Relaxed point defects in Ca3HfZrO7 (P21)

Each is one defect in a periodic cell, named by the atoms that it adds and removes. Nearby atoms may have rearranged, and its site needn't be the most stable one. Unless it was free, the lattice is the bulk crystal's, which may come from another functional.

One O vacancy (Ca24Hf8O55Zr8), relaxed in r2SCAN:
95
Lattice="0 11.5579 0 -2.8079 -5.7789 9.899 11.2345 17.3368 0.0007" pbc="T T T"
Ca 1.325 6.068 0.017
O 3.627 11.343 0.007
Ca 4.257 14.727 0.01
O 3.608 17.083 0.026
Ca 9.884 20.517 0.003
O 9.24 22.881 0.005
O 5.304 19.078 1.547
O -0.308 1.741 1.574
O 0.293 4.647 1.572
O -0.299 7.511 1.553
O 0.292 10.421 1.562
O 5.908 10.419 1.559
O 5.308 13.301 1.571
O 5.912 16.202 1.564
Zr 1.408 2.883 2.017
Zr 1.416 8.651 1.993
Hf 4.211 11.549 2.01
Zr 7.022 14.433 2.009
Hf 4.217 17.32 2.024
Hf 9.817 17.323 1.991
Zr 7.022 20.21 1.992
Hf 9.821 23.102 2.004
O 2.529 6.936 2.421
O 3.105 9.839 2.414
O 2.52 12.715 2.421
O 8.137 12.712 2.417
O 3.111 15.613 2.444
O 8.725 15.61 2.419
O 8.126 18.485 2.395
O 8.726 21.386 2.412
Ca 1.348 5.48 3.811
Ca 4.26 8.349 3.805
Ca 1.329 11.23 3.772
Ca 6.993 11.224 3.809
Ca 4.249 14.104 3.838
Ca 6.992 17.009 3.816
Ca 9.868 19.893 3.818
Ca 9.876 25.679 3.816
O -0.879 0.239 3.954
O 0.831 3.168 3.983
O -0.866 6.031 3.97
O 0.851 8.905 3.961
O 4.786 11.793 3.971
O 6.468 14.7 3.984
O 4.783 17.6 3.974
O 6.478 20.471 3.971
O 1.95 6.054 5.912
O 3.71 8.877 5.922
O 7.585 11.808 5.911
O 3.658 14.75 5.913
O 9.289 14.704 5.923
O 7.584 17.594 5.914
O 9.276 20.478 5.922
Ca -1.42 -0.323 6.07
Ca 1.447 2.647 6.087
Ca -1.438 5.457 6.077
Ca 1.467 8.418 6.085
Ca 4.218 11.189 6.07
Ca 7.078 14.123 6.079
Ca 4.165 17.045 6.074
Ca 7.062 19.9 6.08
O -0.256 1.19 7.431
O 5.327 12.734 7.442
O 0.271 4.076 7.479
O -0.305 6.958 7.478
O 0.277 9.844 7.516
O 5.911 9.828 7.479
O 5.909 15.605 7.467
O 5.325 18.503 7.492
Hf -1.402 -2.893 7.894
Hf -1.4 2.885 7.886
Zr 1.399 5.795 7.885
Hf 4.224 8.66 7.901
Zr 1.376 11.564 7.942
Zr 7.025 11.551 7.886
Hf 4.226 14.441 7.862
Zr 7.023 17.323 7.886
O 3.105 4.632 8.322
O 2.515 7.548 8.332
O 3.116 10.426 8.3
O 2.501 13.31 8.269
O 8.128 13.318 8.328
O 8.733 16.194 8.337
O 8.146 19.088 8.327
O 8.735 21.969 8.331
O -0.795 2.646 9.877
Ca 1.475 3.208 9.883
Ca -1.455 6.078 9.898
Ca 4.16 6.066 9.89
O -0.823 8.44 9.898
O 4.808 8.439 9.894
O 6.425 11.328 9.894
Ca 4.161 11.846 9.895
O 4.791 14.215 9.869
Ca 7.08 20.515 9.893
